Relaxed point defects in Ba5Sn4O13 (P4/mmm)

Each is one defect in a periodic cell, named by the atoms that it adds and removes. Nearby atoms may have rearranged, and its site needn't be the most stable one. Unless it was free, the lattice is the bulk crystal's, which may come from another functional.

Ba in place of one O atom (Ba81O207Sn64, charge +3, atomic moments summing to 0.5 μB), loosely relaxed in r2SCAN:
352
Lattice="8.2783 8.2783 0 -8.2783 8.2783 0 0 0 38.1086" pbc="T T T"
O 4.208 6.18 0.026
O 4.208 10.377 0.026
O -0.041 2.086 0.064
O -6.269 8.278 0.095
Sn 4.193 8.278 0.056
O -0.041 14.471 0.064
O 6.247 8.278 0.531
Ba -2.097 2.651 1.835
Ba -2.097 13.906 1.834
Ba -6.133 6.142 1.936
Ba 2.053 6.214 1.935
Ba -2.046 6.319 1.919
Ba -2.046 10.238 1.92
Ba 2.053 10.343 1.935
Ba -6.133 10.414 1.936
O -4.148 4.248 2.005
O 0.008 4.222 2.011
O -4.122 8.279 2.041
O 0.015 8.279 2.027
O -4.149 12.309 2.005
O 0.009 12.335 2.011
O 3.99 8.278 2.158
Ba 6.211 8.279 3.298
O -2.044 2.205 4.526
O -2.045 14.352 4.525
O -6.153 6.238 4.648
O -2.066 6.199 4.615
O -6.152 10.319 4.648
O 2.003 10.332 4.65
O -2.066 10.359 4.615
O 2.003 6.225 4.65
Ba -4.137 4.156 4.781
Ba 0.01 4.165 4.77
Ba -4.065 8.279 4.776
Ba -0.073 8.279 4.777
Ba -4.137 12.402 4.781
Ba 0.01 12.393 4.77
Ba 3.676 8.279 4.917
Ba -7.824 8.279 5.002
O 6.216 8.279 6.275
Sn 6.21 6.233 6.645
Sn 6.21 10.325 6.645
O 0.029 2.027 6.679
O -2.066 4.107 6.7
O 2.074 4.139 6.662
O -4.114 6.171 6.695
Sn -2.065 6.194 6.706
O -0.019 6.173 6.707
Sn 2.026 6.179 6.744
O 4.121 6.245 6.655
O -2.068 8.279 6.672
O 4.121 10.312 6.655
O -4.114 10.386 6.695
Sn -2.065 10.364 6.706
O -0.019 10.385 6.707
Sn 2.027 10.378 6.743
O 2.074 12.418 6.662
O -2.066 12.45 6.701
O 0.029 14.531 6.679
Sn -6.155 6.174 6.75
O -6.083 8.279 6.801
O 1.946 8.279 6.784
Sn -6.155 10.383 6.75
O 6.208 6.338 8.703
O 6.208 10.22 8.703
O 2.085 2.124 8.776
Ba -4.121 4.121 8.826
Ba -0.011 4.124 8.824
Ba 4.157 4.159 8.826
O -2.072 6.226 8.759
O 2.071 6.158 8.771
Ba -4.108 8.279 8.838
Ba -0.024 8.279 8.833
Ba 4.119 8.279 8.839
O -2.072 10.331 8.759
O 2.071 10.399 8.771
Ba -0.011 12.434 8.824
O 2.085 14.433 8.776
Ba -8.253 8.279 8.854
O -2.067 4.122 10.736
O -2.067 12.436 10.736
O 0.001 2.064 10.787
O 2.072 4.14 10.849
O -4.133 6.201 10.812
Sn -2.067 6.203 10.842
O -0.001 6.202 10.805
O 4.143 6.216 10.79
Sn 6.21 6.221 10.828
O -6.205 8.279 10.765
O -2.067 8.279 10.841
O 2.07 8.279 10.762
O 6.212 8.279 10.84
O 4.143 10.341 10.79
Sn 6.21 10.337 10.828
O -4.133 10.356 10.812
Sn -2.067 10.355 10.842
O -0.001 10.356 10.805
O 2.072 12.417 10.849
O 0.001 14.494 10.787
Sn -6.2 6.205 10.852
Sn 2.066 6.206 10.85
Sn -6.2 10.352 10.852
Sn 2.066 10.351 10.85
Ba 0.002 0 12.927
O -2.066 2.101 12.874
Ba -4.135 4.134 12.923
Ba 0 4.135 12.923
Ba 4.144 4.144 12.923
O -6.213 6.243 12.885
O -2.065 6.166 12.879
O 2.075 6.243 12.884
Ba -4.135 8.279 12.923
Ba 0.001 8.279 12.923
Ba 4.142 8.279 12.925
O -6.213 10.314 12.885
O 2.075 10.314 12.884
O -2.065 10.392 12.879
Ba 0 12.422 12.923
O -2.066 14.456 12.874
O 0.002 2.069 14.924
O -2.067 4.138 14.948
O 2.072 4.139 14.896
O -4.136 6.208 14.918
O 0.002 6.208 14.92
O 4.142 6.21 14.921
O -2.068 8.278 14.889
O 2.07 8.278 14.95
O 6.211 8.278 14.894
O -4.136 10.349 14.918
O 0.002 10.349 14.92
O 4.141 10.347 14.921
O -2.067 12.419 14.948
O 2.072 12.417 14.896
O 0.002 14.488 14.924
Sn -2.067 2.07 14.952
Sn -6.206 6.21 14.956
Sn -2.067 6.207 14.953
Sn 2.071 6.21 14.956
O -6.205 8.279 14.952
Sn -6.206 10.347 14.956
Sn 2.071 10.347 14.956
Sn -2.067 10.35 14.953
Sn -2.067 14.487 14.952
O 2.073 2.089 17.002
Ba -4.136 4.138 17.025
Ba 0.002 4.139 17.025
O -2.068 6.229 16.999
O 2.072 6.189 17.001
O 6.211 6.229 17
Ba -8.276 8.278 17.025
Ba -4.137 8.278 17.025
Ba 0.003 8.278 17.025
Ba 4.141 8.278 17.025
O -2.068 10.328 16.999
O 6.211 10.328 16.999
O 2.072 10.367 17.001
Ba -4.136 12.418 17.025
Ba 0.002 12.418 17.025
O 2.073 14.467 17.002
O -2.067 4.139 19.039
O -6.206 8.278 19.041
O 2.072 8.278 19.041
O -2.067 12.417 19.039
Sn -2.067 2.069 19.069
O 0.002 2.069 19.054
O 2.072 4.139 19.07
Sn -6.206 6.208 19.071
O -4.136 6.208 19.055
Sn -2.067 6.209 19.07
O 0.002 6.209 19.055
Sn 2.072 6.208 19.071
O 4.142 6.208 19.055
O -2.067 8.278 19.069
O 6.211 8.278 19.069
Sn -6.206 10.349 19.071
O -4.136 10.348 19.055
Sn -2.067 10.347 19.07
O 0.002 10.348 19.055
Sn 2.072 10.349 19.071
O 4.142 10.348 19.055
O 2.072 12.417 19.07
Sn -2.067 14.488 19.069
O 0.002 14.487 19.054
O -2.067 2.08 21.121
Ba -4.136 4.139 21.127
Ba 0.003 4.139 21.128
O -6.206 6.218 21.122
O -2.067 6.199 21.121
O 2.072 6.218 21.122
Ba -8.276 8.278 21.128
Ba -4.136 8.278 21.128
Ba 0.003 8.278 21.128
Ba 4.142 8.278 21.128
O -6.206 10.338 21.122
O 2.072 10.338 21.122
O -2.067 10.358 21.121
Ba -4.136 12.417 21.127
Ba 0.003 12.417 21.128
O -2.067 14.476 21.121
Sn -2.067 2.07 23.176
O 0.003 2.069 23.18
O -2.066 4.139 23.189
O 2.073 4.139 23.171
Sn -6.206 6.209 23.176
O -4.136 6.208 23.18
Sn -2.067 6.208 23.176
O 0.003 6.209 23.18
Sn 2.072 6.209 23.176
O 4.142 6.208 23.18
O -6.205 8.278 23.187
O -2.066 8.278 23.171
O 2.073 8.278 23.188
O 6.212 8.278 23.169
Sn -6.206 10.347 23.176
O -4.136 10.348 23.18
Sn -2.067 10.348 23.176
O 0.003 10.347 23.18
Sn 2.072 10.347 23.176
O 4.142 10.348 23.18
O -2.066 12.417 23.189
O 2.073 12.417 23.171
Sn -2.067 14.486 23.176
O 0.003 14.487 23.18
O -2.066 2.065 25.232
O 2.073 2.073 25.232
Ba -4.136 4.139 25.22
Ba 0.004 4.139 25.219
O -6.205 6.205 25.232
O -2.066 6.212 25.233
O 2.073 6.205 25.233
O 6.212 6.213 25.232
Ba -8.275 8.278 25.219
Ba -4.136 8.278 25.22
Ba 0.004 8.278 25.22
Ba 4.143 8.278 25.219
O -2.066 10.344 25.233
O 2.073 10.351 25.233
Ba -4.136 12.417 25.22
Ba 0.004 12.417 25.219
Sn -2.065 2.069 27.279
O 0.004 2.07 27.295
O -2.066 4.138 27.295
O 2.075 4.139 27.3
Sn -6.205 6.208 27.28
O -4.136 6.209 27.298
Sn -2.066 6.209 27.279
O 0.004 6.208 27.297
Sn 2.074 6.208 27.28
O 4.144 6.209 27.297
O -6.206 8.278 27.295
O -2.065 8.278 27.3
O 2.074 8.278 27.295
O 6.214 8.278 27.298
Sn -6.205 10.348 27.28
O -4.136 10.347 27.298
Sn -2.066 10.347 27.279
O 0.004 10.348 27.297
Sn 2.074 10.348 27.28
O 4.144 10.347 27.297
O -2.066 12.418 27.295
O 2.075 12.417 27.3
Sn -2.065 14.487 27.279
O 0.004 14.486 27.295
Ba -4.135 4.14 29.301
Ba 0.005 4.141 29.301
O -2.065 6.208 29.348
Ba -8.275 8.278 29.299
Ba -4.135 8.278 29.302
Ba 0.005 8.278 29.301
Ba 4.144 8.278 29.302
O -2.065 10.348 29.348
Ba -4.135 12.416 29.301
Ba 0.005 12.415 29.301
O -2.064 2.063 29.351
O 2.069 2.07 29.351
O 2.077 6.206 29.351
O 6.214 6.214 29.351
O 2.077 10.35 29.351
O 2.069 14.486 29.351
Sn -2.066 2.073 31.402
O 0.002 2.066 31.42
O -2.064 4.141 31.405
O 2.073 4.139 31.416
Sn -6.207 6.21 31.402
O -4.138 6.212 31.408
Sn -2.065 6.211 31.399
O 0.007 6.21 31.41
Sn 2.077 6.211 31.403
O 4.146 6.214 31.416
O -6.212 8.278 31.414
O -2.066 8.278 31.404
O 2.083 8.278 31.41
O 6.212 8.278 31.431
Sn -6.207 10.347 31.402
O -4.138 10.344 31.408
Sn -2.065 10.345 31.399
O 0.007 10.346 31.41
Sn 2.077 10.345 31.403
O 4.146 10.342 31.416
O -2.064 12.416 31.405
O 2.073 12.417 31.416
Sn -2.066 14.483 31.402
O 0.002 14.491 31.42
Ba -4.136 4.148 33.287
Ba 0.007 4.148 33.293
Ba -4.143 8.278 33.292
Ba 0.013 8.278 33.291
Ba 4.155 8.278 33.303
Ba 8.273 8.278 33.295
Ba -4.136 12.408 33.287
Ba 0.006 12.408 33.293
O -2.069 2.077 33.484
O -6.21 6.217 33.483
O -2.066 6.213 33.473
O 2.083 6.221 33.484
O -6.21 10.34 33.483
O -2.066 10.344 33.473
O 2.083 10.336 33.484
O -2.069 14.48 33.484
Ba -2.075 2.112 36.048
O 0.04 4.119 35.993
O 4.11 4.14 35.977
O -4.211 8.278 36.014
O 0.032 8.278 35.995
O 0.04 12.438 35.993
O 4.11 12.417 35.977
Ba -2.075 14.446 36.049
Ba 2.053 2.062 36.062
Ba 2.111 6.233 36.074
Ba -2.059 6.257 36.056
O 4.355 8.278 36.119
O 8.132 8.279 36.058
Ba -2.059 10.301 36.056
Ba 2.112 10.324 36.074
Ba 2.053 14.496 36.062
Sn -4.161 4.187 38.006
Sn 0.036 4.189 38.025
O -2.065 4.29 38
Sn 0.04 8.278 38.046
O -2.065 12.267 38
Sn -4.161 12.37 38.006
Sn 0.036 12.368 38.025
O 2.078 4.14 38.086
O -4.182 6.233 38.058
O 0.054 6.232 38.055
Sn -4.157 8.278 38.063
O -2.063 8.279 38.062
O 2.131 8.278 38.069
Sn 8.236 8.279 38.068
O -4.182 10.324 38.058
O 0.054 10.325 38.055
O 2.078 12.417 38.086

Sn in place of one O atom (Ba80O207Sn65, charge +2), loosely relaxed in r2SCAN:
352
Lattice="8.2783 8.2783 0 -8.2783 8.2783 0 0 0 38.1086" pbc="T T T"
O 2.041 4.025 0.042
O -2.114 4.255 0.049
O 4.092 6.168 0.038
O -2.036 8.245 0.005
Sn -0.033 4.106 0.08
Sn 4.156 8.276 0.082
O -0.007 10.308 0.051
O 4.205 10.37 0.108
O 6.258 8.104 0.225
O -0.205 1.961 0.419
Sn 7.501 8.675 1.881
Ba -2.041 10.302 1.943
Ba 2.106 14.428 1.928
Ba 2.034 6.215 1.992
Ba -2.066 6.349 1.972
O -4.184 8.292 1.997
Ba 2.018 10.334 1.965
Ba -6.038 10.393 1.986
O -0.023 12.53 1.97
Ba -2.272 14.155 2.047
O -0.05 4.236 2.133
O 0.009 8.235 2.059
O 4.062 8.262 2.12
O -4.141 12.326 2.053
O 3.92 12.585 2.052
Ba -2.426 2.772 2.273
O 2.053 2.054 4.634
O -2.094 6.185 4.621
O 2.076 6.208 4.63
O -6.241 6.255 4.628
O -2.072 10.369 4.603
O 2.081 10.377 4.623
O -2.058 14.48 4.641
O -2.098 2.163 4.721
Ba 4.122 4.137 4.833
Ba 0.012 4.156 4.824
Ba -4.152 8.282 4.78
Ba 0.013 8.288 4.783
Ba 4.172 8.301 4.773
Ba -0.002 12.433 4.777
Ba 4.064 12.49 4.895
Ba -0.011 0.025 5.024
Sn 2.074 2.089 6.727
O 2.074 4.15 6.7
Sn -6.219 6.226 6.727
O -4.152 6.233 6.701
Sn -2.07 6.229 6.708
O 0 6.23 6.693
Sn 2.072 6.227 6.704
O 4.138 6.214 6.702
Sn 6.193 6.209 6.722
O -6.203 8.294 6.75
O -2.076 8.289 6.659
O 2.074 8.291 6.694
O 6.203 8.295 6.732
O -4.14 10.356 6.681
Sn -2.067 10.354 6.692
O -0.002 10.359 6.682
Sn 2.062 10.354 6.707
O 4.123 10.381 6.74
O -2.071 12.421 6.701
O 2.049 12.438 6.694
O -0.009 14.495 6.733
Sn -2.089 2.11 6.76
O -0.002 2.087 6.753
O -2.082 4.174 6.769
O 2.083 2.096 8.777
Ba 4.139 4.147 8.826
Ba -4.148 4.156 8.84
Ba 0.002 4.16 8.829
O 2.068 6.212 8.763
O 6.201 6.216 8.774
O -2.075 6.258 8.768
Ba -4.136 8.29 8.821
Ba -0.002 8.29 8.814
Ba 4.132 8.288 8.819
O -2.072 10.339 8.757
O 6.204 10.347 8.793
O 2.05 10.367 8.766
Ba -0.005 12.42 8.819
O 2.069 14.481 8.777
Ba -0.007 0.012 8.863
O -0.001 2.08 10.826
Sn 2.07 2.079 10.848
O 2.071 4.148 10.835
O -2.074 4.151 10.809
Sn -6.211 6.216 10.849
O -4.141 6.22 10.827
Sn -2.071 6.221 10.844
O -0.001 6.217 10.82
Sn 2.068 6.218 10.843
O 4.137 6.217 10.823
Sn 6.205 6.213 10.847
O -6.213 8.286 10.811
O -2.069 8.288 10.841
O 2.066 8.286 10.81
O 6.209 8.285 10.835
O -4.139 10.354 10.825
Sn -2.07 10.354 10.841
O -0.003 10.356 10.822
Sn 2.065 10.354 10.843
O 4.135 10.356 10.822
O -2.073 12.422 10.811
O 2.068 12.425 10.837
O -0.003 14.493 10.826
Sn -2.073 2.08 10.854
Ba -0.001 0.005 12.918
O -2.072 2.088 12.892
Ba -4.141 4.146 12.915
Ba 0 4.148 12.913
Ba 4.139 4.144 12.913
O -6.211 6.227 12.891
O -2.068 6.202 12.889
O 2.068 6.226 12.888
Ba -4.138 8.285 12.913
Ba -0.001 8.285 12.911
Ba 4.136 8.283 12.913
O -6.208 10.341 12.89
O 2.068 10.34 12.888
O -2.07 10.367 12.889
Ba -0.002 12.421 12.912
O -2.071 14.479 12.89
O 0 2.073 14.933
O -2.069 4.143 14.946
O 2.068 4.143 14.922
O -4.139 6.212 14.932
O 0 6.215 14.935
O 4.139 6.212 14.933
O -6.208 8.283 14.948
O -2.072 8.283 14.922
O 2.072 8.283 14.946
O 6.207 8.283 14.923
O -4.139 10.354 14.934
O 0 10.351 14.934
O 4.139 10.354 14.935
O -2.069 12.422 14.947
O 2.068 12.422 14.922
O 0 14.494 14.934
Sn -2.07 2.074 14.955
Sn 2.07 2.074 14.953
Sn -6.209 6.213 14.953
Sn -2.069 6.213 14.952
Sn 2.07 6.213 14.952
Sn 6.208 6.213 14.953
Sn -2.069 10.352 14.951
Sn 2.069 10.352 14.952
Ba 0 0.003 17.014
O 2.069 2.082 17.003
Ba -4.139 4.142 17.014
Ba 0 4.142 17.014
Ba 4.14 4.142 17.013
O -2.07 6.221 17.003
O 2.07 6.202 17.003
O 6.209 6.22 17.003
Ba -4.139 8.281 17.013
Ba 0.001 8.281 17.013
Ba 4.139 8.281 17.014
O -2.07 10.341 17.003
O 6.209 10.341 17.004
O 2.07 10.36 17.003
Ba 0 12.42 17.013
O 2.07 14.48 17.003
Sn -2.068 2.07 19.066
O 0.001 2.071 19.06
Sn 2.07 2.071 19.066
O -2.07 4.14 19.054
O 2.071 4.14 19.067
Sn -6.208 6.209 19.066
O -4.138 6.21 19.06
Sn -2.069 6.21 19.066
O 0.001 6.209 19.061
Sn 2.071 6.209 19.066
O 4.14 6.21 19.06
Sn 6.21 6.21 19.066
O -6.209 8.279 19.054
O -2.069 8.279 19.068
O 2.07 8.279 19.053
O 6.21 8.279 19.067
O -4.138 10.348 19.061
Sn -2.069 10.348 19.065
O 0.001 10.349 19.06
Sn 2.07 10.349 19.066
O 4.14 10.348 19.062
O -2.069 12.418 19.053
O 2.071 12.418 19.067
O 0.001 14.487 19.061
O -2.067 2.074 21.121
Ba -4.138 4.138 21.12
Ba 0.002 4.139 21.12
O -6.207 6.213 21.12
O -2.069 6.203 21.121
O 2.072 6.213 21.121
Ba -8.277 8.278 21.12
Ba -4.137 8.278 21.12
Ba 0.001 8.277 21.12
Ba 4.141 8.278 21.12
O -6.209 10.342 21.12
O 2.07 10.342 21.121
O -2.067 10.352 21.12
Ba -4.138 12.417 21.12
Ba 0.001 12.416 21.12
O -2.069 14.481 21.12
Sn -2.068 2.067 23.172
O 0.002 2.066 23.184
O -2.067 4.137 23.185
O 2.072 4.137 23.178
Sn -6.207 6.206 23.171
O -4.137 6.206 23.183
Sn -2.067 6.206 23.172
O 0.002 6.207 23.18
Sn 2.072 6.207 23.172
O 4.141 6.206 23.183
O -6.206 8.276 23.184
O -2.068 8.276 23.178
O 2.072 8.276 23.185
O 6.211 8.276 23.177
Sn -6.206 10.345 23.171
O -4.137 10.345 23.179
Sn -2.068 10.346 23.171
O 0.002 10.345 23.184
Sn 2.072 10.345 23.172
O 4.141 10.346 23.179
O -2.067 12.415 23.185
O 2.072 12.415 23.178
Sn -2.067 14.484 23.171
O 0.002 14.485 23.18
Ba -4.136 4.134 25.214
Ba 0.002 4.136 25.215
O -2.064 6.206 25.229
O 2.069 6.205 25.229
Ba -4.136 8.274 25.213
Ba 0.004 8.274 25.215
Ba 4.141 8.274 25.214
O -6.202 10.345 25.227
O -2.07 10.344 25.228
O 2.076 10.345 25.229
O 6.208 10.343 25.228
Ba -4.137 12.415 25.214
Ba 0.002 12.413 25.214
O -2.065 14.484 25.228
O 2.07 14.482 25.227
Ba 0.002 16.553 25.213
O 0.003 2.065 27.281
O -2.066 4.133 27.288
O 2.074 4.135 27.287
O -4.135 6.203 27.285
Sn -2.065 6.203 27.275
O 0.004 6.202 27.293
Sn 2.073 6.203 27.278
O 4.141 6.204 27.284
O -6.206 8.273 27.289
O -2.065 8.272 27.288
O 2.072 8.272 27.289
O 6.213 8.273 27.288
Sn -6.206 10.344 27.272
O -4.136 10.342 27.294
Sn -2.065 10.342 27.273
O 0.004 10.342 27.284
Sn 2.073 10.341 27.275
O 4.143 10.341 27.293
Sn 6.212 10.342 27.274
O -2.067 12.412 27.29
O 2.074 12.411 27.289
Sn -2.068 14.482 27.273
O 0.003 14.481 27.292
Sn 2.074 14.48 27.27
O -2.059 2.06 29.344
O 2.061 2.074 29.338
Ba 0.005 4.134 29.301
O -6.198 6.197 29.334
O -2.062 6.201 29.344
O 2.077 6.2 29.35
O 6.199 6.209 29.341
Ba -4.133 8.269 29.295
Ba 0.005 8.269 29.302
Ba 4.141 8.269 29.302
O -2.056 10.336 29.339
O 2.069 10.335 29.344
Ba -4.137 12.412 29.294
Ba 0.005 12.408 29.297
Ba 4.143 12.408 29.293
Ba 0.003 16.549 29.288
O 0.004 2.07 31.414
O -2.056 4.128 31.402
O 2.069 4.133 31.417
O -4.13 6.193 31.396
Sn -2.06 6.198 31.401
O 0.007 6.193 31.413
Sn 2.072 6.201 31.413
O 4.141 6.203 31.421
O -6.2 8.27 31.374
O -2.059 8.266 31.402
O 2.079 8.266 31.415
O 6.202 8.269 31.406
Sn -6.2 10.341 31.388
O -4.133 10.343 31.376
Sn -2.064 10.337 31.392
O 0.007 10.333 31.408
Sn 2.075 10.335 31.4
O 4.145 10.331 31.396
Sn 6.211 10.339 31.4
O -2.068 12.408 31.385
O 2.081 12.403 31.393
Sn -2.066 14.474 31.394
O 0.003 14.474 31.373
Sn 2.077 14.474 31.381
Ba 0.002 16.544 33.237
Ba -0.004 4.115 33.32
Ba -4.117 8.272 33.282
Ba 0.006 8.264 33.307
Ba 4.155 8.274 33.32
Ba -4.131 12.404 33.28
Ba 0.002 12.394 33.292
Ba 4.162 12.385 33.275
O 2.073 14.479 33.44
O -2.055 6.182 33.477
O 2.069 6.201 33.501
O -6.184 10.341 33.457
O -2.078 10.344 33.458
O 2.093 10.328 33.475
O 6.194 10.354 33.483
O -2.065 14.464 33.469
O -0.078 0.184 35.823
O -0.001 12.191 35.946
O 4.083 4.16 35.999
Ba -6.047 6.068 35.964
O -4.006 8.233 35.956
O 0.023 8.257 36.023
Ba -6.134 10.411 36.022
O 4.157 12.381 35.989
O -0.017 3.927 36.144
Ba 6.119 6.134 36.059
Ba -2.02 6.197 36.097
Ba 2.069 6.197 36.141
O 4.273 8.263 36.13
Ba -2.032 10.299 36.065
Ba 2.078 10.287 36.095
Ba 6.169 10.364 36.136
Sn -8.08 8.089 37.7
O 0.098 14.372 37.668
O -6.112 8.338 37.864
O -4.172 6.211 38.04
Sn -4.084 8.27 38.014
O 2.062 12.35 38.022
Sn -0.001 12.355 37.998
Sn 4.098 12.437 38.04
O 0.043 6.175 38.068
Sn 0.03 8.249 38.083
O 2.092 8.284 38.087
O -4.087 10.334 38.05
Sn -4.159 12.382 38.052
O -2.082 12.401 38.051
